Relaxed structures: Im-3m Mo(110) on I-42d CuGaSe2(110)

12 cells of Mo(110) on 2 of CuGaSe2(110), with [1-12] along [1-10]; the film is strained by +2.6% and +1.2% in the plane and −1.4% along its normal. The learned potential PET-MAD placed the film on the substrate, for up to three pairs of terminations. DFT then relaxed up to 6 Å on each side of the interface, with the rest of the substrate held and the rest of the film rigid, and the same atoms of each slab alone.

The interface (Cu24Ga24Mo72Se48), relaxed in r2SCAN+rVV10:
168
Lattice="4.6083 6.4309 0 -8.9742 6.4309 0 0 0 50.4" pbc="T T F"
Se -3.401 2.473 7.689
Se -5.584 8.904 7.689
Se -7.938 5.701 8.031
Se -1.146 5.7 8.031
Cu -1.494 3.41 8.635
Ga -5.898 6.819 8.609
Ga 0.893 6.819 8.609
Cu -3.676 9.841 8.635
Cu -6.474 9.459 9.831
Cu 0.317 9.459 9.831
Se 0.098 2.423 10.044
Se -4.485 5.522 10.039
Se 2.306 5.522 10.039
Ga -2.25 6.434 10.028
Ga 4.541 6.435 10.028
Se -2.085 8.853 10.044
Ga -1.067 3.226 11.999
Se -7.863 5.647 12.019
Se -1.071 5.647 12.019
Cu -5.586 6.423 11.984
Cu 1.205 6.423 11.984
Se -5.537 8.832 11.975
Se 1.254 8.832 11.975
Ga -3.25 9.657 11.999
Cu 0 0 13.978
Se 0.021 2.399 13.993
Ga -4.487 3.215 13.978
Ga 2.304 3.215 13.978
Se -4.448 5.639 13.962
Se 2.343 5.639 13.962
Cu -2.183 6.431 13.978
Se -2.161 8.83 13.993
Se -1.07 5.615 15.94
Se -3.253 12.045 15.94
Se -3.356 2.424 15.971
Cu -1.091 3.215 15.956
Ga -5.579 6.431 15.956
Ga 1.213 6.431 15.956
Se -5.539 8.855 15.971
Cu -3.274 9.646 15.956
Ga 0 0 17.933
Se 0.039 2.424 17.918
Cu -4.487 3.215 17.933
Cu 2.304 3.215 17.933
Se -4.466 5.615 17.949
Se 2.326 5.615 17.949
Ga -2.183 6.431 17.933
Se -2.144 8.855 17.918
Ga -1.091 3.215 19.911
Se -7.843 5.639 19.927
Se -1.052 5.639 19.927
Cu -5.579 6.431 19.911
Cu 1.213 6.431 19.911
Se -5.557 8.83 19.896
Se 1.234 8.83 19.896
Ga -3.274 9.646 19.911
Cu 0 0 21.889
Se 0.021 2.399 21.904
Ga -4.487 3.215 21.889
Ga 2.304 3.215 21.889
Se -4.448 5.639 21.874
Se 2.343 5.639 21.874
Cu -2.183 6.431 21.889
Se -2.161 8.83 21.904
Se -3.356 2.424 23.882
Cu -1.091 3.215 23.867
Se -1.07 5.615 23.852
Ga -5.579 6.431 23.867
Ga 1.213 6.431 23.867
Se -5.539 8.855 23.882
Cu -3.274 9.646 23.867
Se -3.253 12.045 23.852
Ga 0.004 0.036 25.841
Se 0.043 2.45 25.823
Cu 2.296 3.204 25.825
Cu -4.507 3.291 25.794
Se 2.35 5.582 25.831
Se -2.099 8.813 25.775
Se -4.48 5.658 25.895
Ga -2.182 6.399 25.856
Cu 1.071 6.417 27.635
Ga -3.414 9.607 27.603
Se -7.732 5.59 27.749
Se 1.245 8.796 27.692
Ga -1.098 3.152 27.867
Se -1.168 5.635 27.92
Cu -5.475 6.489 27.941
Se -5.68 8.891 27.855
Se 0.023 2.302 29.897
Se 1.632 5.629 29.922
Cu -1.031 7.055 29.946
Se -2.776 8.8 29.88
Se -4.461 5.547 29.954
Ga -5.588 10.148 30.019
Cu -3.851 12.033 29.992
Ga 0.906 8.833 30.06
Mo 0.871 3.92 31.761
Mo -3.641 7.182 31.77
Mo -1.546 2.394 31.921
Mo -6.056 5.614 31.937
Mo 0.907 7.079 31.931
Mo -1.253 8.778 31.931
Mo -3.553 10.314 31.894
Mo -3.678 4.062 31.954
Mo -1.371 5.487 32.009
Mo 3.227 5.563 31.994
Mo -8.156 7.236 31.967
Mo -5.877 8.664 32.077
Mo -1.395 7.154 34.038
Mo 0.819 2.331 34.111
Mo -1.374 3.944 34.064
Mo 0.891 5.548 34.107
Mo -3.662 5.571 34.107
Mo -5.866 7.129 34.107
Mo 3.156 7.17 34.079
Mo -3.58 8.784 34.093
Mo 0.911 8.778 34.124
Mo -5.874 10.377 34.064
Mo -1.335 10.391 34.077
Mo -3.575 11.997 34.116
Mo -1.428 2.341 36.291
Mo -3.659 3.947 36.266
Mo 0.86 3.948 36.275
Mo -5.913 5.554 36.287
Mo -1.383 5.554 36.292
Mo 3.14 5.558 36.284
Mo -8.152 7.164 36.277
Mo -3.619 7.163 36.276
Mo 0.882 7.167 36.261
Mo -5.87 8.77 36.297
Mo -1.346 8.773 36.288
Mo -3.598 10.374 36.269
Mo 0.838 2.34 38.472
Mo -1.406 3.948 38.472
Mo -3.649 5.556 38.472
Mo 0.878 5.556 38.472
Mo -5.893 7.164 38.472
Mo -1.365 7.163 38.472
Mo 3.162 7.163 38.472
Mo -3.609 8.771 38.472
Mo 0.919 8.771 38.472
Mo -5.852 10.379 38.472
Mo -1.325 10.379 38.472
Mo -3.568 11.987 38.472
Mo -1.425 2.337 40.673
Mo -3.669 3.944 40.673
Mo 0.859 3.944 40.673
Mo -5.912 5.552 40.673
Mo -1.385 5.552 40.673
Mo 3.143 5.552 40.673
Mo -8.156 7.16 40.673
Mo -3.628 7.16 40.673
Mo 0.899 7.16 40.673
Mo -5.872 8.768 40.673
Mo -1.345 8.768 40.673
Mo -3.588 10.375 40.673
Mo 0.836 2.34 42.742
Mo -1.408 3.947 42.742
Mo -3.651 5.555 42.742
Mo 0.876 5.555 42.742
Mo -5.895 7.163 42.742
Mo -1.368 7.163 42.742
Mo 3.16 7.163 42.742
Mo -3.611 8.77 42.742
Mo 0.916 8.77 42.742
Mo -5.855 10.378 42.742
Mo -1.327 10.378 42.742
Mo -3.571 11.986 42.742

The strained slab of Im-3m Mo(110) alone (Mo72), relaxed in r2SCAN+rVV10:
72
Lattice="4.6083 6.4309 0 -8.9742 6.4309 0 0 0 24" pbc="T T F"
Mo -1.401 2.321 6.621
Mo -3.645 3.928 6.621
Mo 0.883 3.928 6.621
Mo -5.888 5.536 6.621
Mo -1.361 5.536 6.621
Mo 3.167 5.536 6.621
Mo -8.132 7.144 6.621
Mo -3.604 7.144 6.621
Mo 0.923 7.144 6.621
Mo -5.848 8.751 6.621
Mo -1.32 8.751 6.621
Mo -3.564 10.359 6.621
Mo 0.862 2.321 8.684
Mo -1.381 3.929 8.684
Mo -3.625 5.536 8.684
Mo 0.903 5.536 8.684
Mo -5.868 7.144 8.684
Mo -1.341 7.144 8.684
Mo 3.186 7.144 8.684
Mo -3.584 8.752 8.684
Mo 0.943 8.752 8.684
Mo -5.828 10.359 8.684
Mo -1.301 10.359 8.684
Mo -3.544 11.967 8.684
Mo -1.401 2.321 10.897
Mo -3.645 3.929 10.897
Mo 0.883 3.929 10.897
Mo -5.888 5.537 10.897
Mo -1.361 5.537 10.897
Mo 3.167 5.537 10.897
Mo -8.132 7.144 10.897
Mo -3.604 7.144 10.897
Mo 0.923 7.144 10.897
Mo -5.848 8.752 10.897
Mo -1.32 8.752 10.897
Mo -3.564 10.36 10.897
Mo 0.863 2.322 13.088
Mo -1.381 3.929 13.088
Mo -3.624 5.537 13.088
Mo 0.903 5.537 13.088
Mo -5.868 7.145 13.088
Mo -1.34 7.145 13.088
Mo 3.187 7.145 13.088
Mo -3.584 8.753 13.088
Mo 0.944 8.753 13.088
Mo -5.827 10.36 13.088
Mo -1.3 10.36 13.088
Mo -3.543 11.968 13.088
Mo -1.4 2.318 15.29
Mo -3.644 3.926 15.29
Mo 0.884 3.926 15.29
Mo -5.887 5.534 15.29
Mo -1.36 5.534 15.29
Mo 3.168 5.534 15.29
Mo -8.131 7.141 15.29
Mo -3.603 7.141 15.29
Mo 0.924 7.141 15.29
Mo -5.847 8.749 15.29
Mo -1.319 8.749 15.29
Mo -3.563 10.357 15.29
Mo 0.861 2.321 17.358
Mo -1.383 3.929 17.358
Mo -3.626 5.536 17.358
Mo 0.901 5.536 17.358
Mo -5.87 7.144 17.358
Mo -1.342 7.144 17.358
Mo 3.185 7.144 17.358
Mo -3.586 8.752 17.358
Mo 0.941 8.752 17.358
Mo -5.83 10.36 17.358
Mo -1.302 10.36 17.358
Mo -3.546 11.967 17.358
